Relaxed crystal structures

Sr23ZnNi24O72 (Cm), relaxed in r2SCAN+U:
{"group": "Cm", "cell": {"a": 18.514, "b": 10.782, "c": 14.488, "beta": 90.08}, "sites": [["Sr", "2a", 0, 0, 0], ["Sr", "2a", 0.0002, 0, 0.3364], ["Sr", "2a", 0, 0, 0.6669], ["Sr", "2a", 0.1665, 0, 0.1663], ["Sr", "2a", 0.1671, 0, 0.8322], ["Sr", "2a", 0.1684, 0, 0.5026], ["Sr", "2a", 0.4906, 0, 0.0141], ["Sr", "2a", 0.5007, 0, 0.334], ["Sr", "2a", 0.5031, 0, 0.662], ["Sr", "2a", 0.6683, 0, 0.1673], ["Sr", "2a", 0.6689, 0, 0.5012], ["Sr", "4b", 0.2495, 0.2563, 0.9962], ["Sr", "4b", 0.2511, 0.2503, 0.3365], ["Sr", "4b", 0.252, 0.2567, 0.6746], ["Sr", "4b", 0.4144, 0.2518, 0.1714], ["Sr", "4b", 0.4164, 0.2502, 0.8357], ["Sr", "4b", 0.4163, 0.2506, 0.5034], ["Zn", "2a", 0.6145, 0, 0.8638], ["Ni", "2a", 0.3312, 0, 0.1171], ["Ni", "2a", 0.3317, 0, 0.9502], ["Ni", "2a", 0.3332, 0, 0.2838], ["Ni", "2a", 0.3342, 0, 0.4505], ["Ni", "2a", 0.3344, 0, 0.6171], ["Ni", "2a", 0.3344, 0, 0.7835], ["Ni", "2a", 0.834, 0, 0.2822], ["Ni", "2a", 0.8346, 0, 0.1154], ["Ni", "2a", 0.8346, 0, 0.4487], ["Ni", "2a", 0.8353, 0, 0.6151], ["Ni", "2a", 0.8348, 0, 0.7818], ["Ni", "2a", 0.8355, 0, 0.9481], ["Ni", "4b", 0.083, 0.2526, 0.0519], ["Ni", "4b", 0.0843, 0.2492, 0.8852], ["Ni", "4b", 0.084, 0.2497, 0.3857], ["Ni", "4b", 0.0845, 0.2498, 0.5523], ["Ni", "4b", 0.0838, 0.2507, 0.2189], ["Ni", "4b", 0.0854, 0.2508, 0.7189], ["O", "2a", 0.2547, 0, 0.034], ["O", "2a", 0.2572, 0, 0.3686], ["O", "2a", 0.2579, 0, 0.7011], ["O", "2a", 0.4095, 0, 0.1999], ["O", "2a", 0.4101, 0, 0.8702], ["O", "2a", 0.4111, 0, 0.5344], ["O", "2a", 0.7572, 0, 0.3666], ["O", "2a", 0.7584, 0, 0.0333], ["O", "2a", 0.7596, 0, 0.6983], ["O", "2a", 0.9113, 0, 0.2008], ["O", "2a", 0.9124, 0, 0.5314], ["O", "2a", 0.9128, 0, 0.8668], ["O", "4b", 0.0071, 0.2504, 0.301], ["O", "4b", 0.0068, 0.2539, 0.9672], ["O", "4b", 0.008, 0.2534, 0.6348], ["O", "4b", 0.044, 0.1389, 0.8012], ["O", "4b", 0.0453, 0.1362, 0.4682], ["O", "4b", 0.0453, 0.1383, 0.1329], ["O", "4b", 0.045, 0.3652, 0.1355], ["O", "4b", 0.0464, 0.3642, 0.4685], ["O", "4b", 0.0501, 0.3702, 0.8026], ["O", "4b", 0.1214, 0.1355, 0.6363], ["O", "4b", 0.121, 0.1372, 0.9684], ["O", "4b", 0.122, 0.1361, 0.3008], ["O", "4b", 0.1225, 0.3637, 0.3014], ["O", "4b", 0.1233, 0.3683, 0.9635], ["O", "4b", 0.1244, 0.3622, 0.6338], ["O", "4b", 0.1602, 0.2518, 0.1333], ["O", "4b", 0.1608, 0.2425, 0.8021], ["O", "4b", 0.1609, 0.2483, 0.4676], ["O", "4b", 0.2939, 0.1138, 0.2019], ["O", "4b", 0.2947, 0.1139, 0.8669], ["O", "4b", 0.2958, 0.1141, 0.5349], ["O", "4b", 0.2955, 0.3859, 0.1999], ["O", "4b", 0.2963, 0.3858, 0.5326], ["O", "4b", 0.2996, 0.3847, 0.8656], ["O", "4b", 0.3692, 0.1147, 0.0351], ["O", "4b", 0.3724, 0.1141, 0.3675], ["O", "4b", 0.3733, 0.1138, 0.7015], ["O", "4b", 0.3733, 0.3857, 0.0337], ["O", "4b", 0.3726, 0.3855, 0.3659], ["O", "4b", 0.3738, 0.3856, 0.6988]]}

Sr23ZnNi24O72 (Cm), no spin, relaxed in r2SCAN+U:
{"group": "Cm", "cell": {"a": 18.399, "b": 10.821, "c": 14.506, "beta": 90.3}, "sites": [["Sr", "2a", 0, 0, 0], ["Sr", "2a", 0.0007, 0, 0.6643], ["Sr", "2a", 0.001, 0, 0.3327], ["Sr", "2a", 0.1647, 0, 0.8277], ["Sr", "2a", 0.1671, 0, 0.1675], ["Sr", "2a", 0.1682, 0, 0.4988], ["Sr", "2a", 0.5002, 0, 0.0043], ["Sr", "2a", 0.5017, 0, 0.3345], ["Sr", "2a", 0.6633, 0, 0.504], ["Sr", "2a", 0.6631, 0, 0.8257], ["Sr", "2a", 0.6669, 0, 0.167], ["Sr", "4b", 0.249, 0.2515, 0.9993], ["Sr", "4b", 0.2504, 0.2504, 0.6664], ["Sr", "4b", 0.2517, 0.251, 0.3351], ["Sr", "4b", 0.4143, 0.2582, 0.8377], ["Sr", "4b", 0.4161, 0.2509, 0.1685], ["Sr", "4b", 0.4194, 0.2466, 0.5027], ["Zn", "2a", 0.4766, 0, 0.7422], ["Ni", "2a", 0.3333, 0, 0.1163], ["Ni", "2a", 0.3338, 0, 0.283], ["Ni", "2a", 0.3332, 0, 0.9499], ["Ni", "2a", 0.3356, 0, 0.7842], ["Ni", "2a", 0.3358, 0, 0.4498], ["Ni", "2a", 0.3406, 0, 0.6167], ["Ni", "2a", 0.832, 0, 0.781], ["Ni", "2a", 0.8318, 0, 0.948], ["Ni", "2a", 0.8332, 0, 0.1147], ["Ni", "2a", 0.8337, 0, 0.2816], ["Ni", "2a", 0.8332, 0, 0.6144], ["Ni", "2a", 0.8338, 0, 0.4481], ["Ni", "4b", 0.0815, 0.2521, 0.8832], ["Ni", "4b", 0.0825, 0.2506, 0.7157], ["Ni", "4b", 0.0828, 0.2504, 0.0501], ["Ni", "4b", 0.0843, 0.2492, 0.217], ["Ni", "4b", 0.0853, 0.2478, 0.3836], ["Ni", "4b", 0.0855, 0.2469, 0.5504], ["O", "2a", 0.2562, 0, 0.0321], ["O", "2a", 0.2571, 0, 0.3673], ["O", "2a", 0.2617, 0, 0.6999], ["O", "2a", 0.4107, 0, 0.2002], ["O", "2a", 0.4138, 0, 0.5312], ["O", "2a", 0.4132, 0, 0.8689], ["O", "2a", 0.7555, 0, 0.0328], ["O", "2a", 0.7555, 0, 0.6978], ["O", "2a", 0.7566, 0, 0.3657], ["O", "2a", 0.9091, 0, 0.8666], ["O", "2a", 0.9106, 0, 0.5333], ["O", "2a", 0.9108, 0, 0.199], ["O", "4b", 0.005, 0.2507, 0.9662], ["O", "4b", 0.0081, 0.2427, 0.6303], ["O", "4b", 0.0076, 0.2488, 0.2992], ["O", "4b", 0.0412, 0.368, 0.7946], ["O", "4b", 0.043, 0.1381, 0.7996], ["O", "4b", 0.0451, 0.1359, 0.1323], ["O", "4b", 0.0449, 0.363, 0.1333], ["O", "4b", 0.0469, 0.1337, 0.4654], ["O", "4b", 0.0473, 0.36, 0.4653], ["O", "4b", 0.1203, 0.3653, 0.9659], ["O", "4b", 0.1208, 0.1384, 0.9637], ["O", "4b", 0.1235, 0.1352, 0.2984], ["O", "4b", 0.1235, 0.1341, 0.6359], ["O", "4b", 0.1232, 0.3624, 0.2994], ["O", "4b", 0.1252, 0.3582, 0.6328], ["O", "4b", 0.1588, 0.2531, 0.8003], ["O", "4b", 0.1607, 0.2499, 0.1316], ["O", "4b", 0.1629, 0.2471, 0.4662], ["O", "4b", 0.293, 0.3866, 0.8651], ["O", "4b", 0.295, 0.1136, 0.2001], ["O", "4b", 0.2952, 0.1134, 0.866], ["O", "4b", 0.295, 0.3863, 0.1987], ["O", "4b", 0.2951, 0.3862, 0.532], ["O", "4b", 0.2994, 0.1129, 0.5364], ["O", "4b", 0.3712, 0.3861, 0.0317], ["O", "4b", 0.3711, 0.386, 0.6996], ["O", "4b", 0.3714, 0.1138, 0.0338], ["O", "4b", 0.3725, 0.3863, 0.3658], ["O", "4b", 0.3731, 0.1135, 0.3667], ["O", "4b", 0.3821, 0.1102, 0.7046]]}

SrNiO3 (P63/mmc), relaxed in HSE06:
{"group": "P6_3/mmc", "cell": {"a": 5.386, "c": 4.732}, "sites": [["Sr", "2c", "1/3", "2/3", 0.25], ["Ni", "2a", 0, 0, 0], ["O", "6h", 0.8481, 0.6962, 0.25]]}
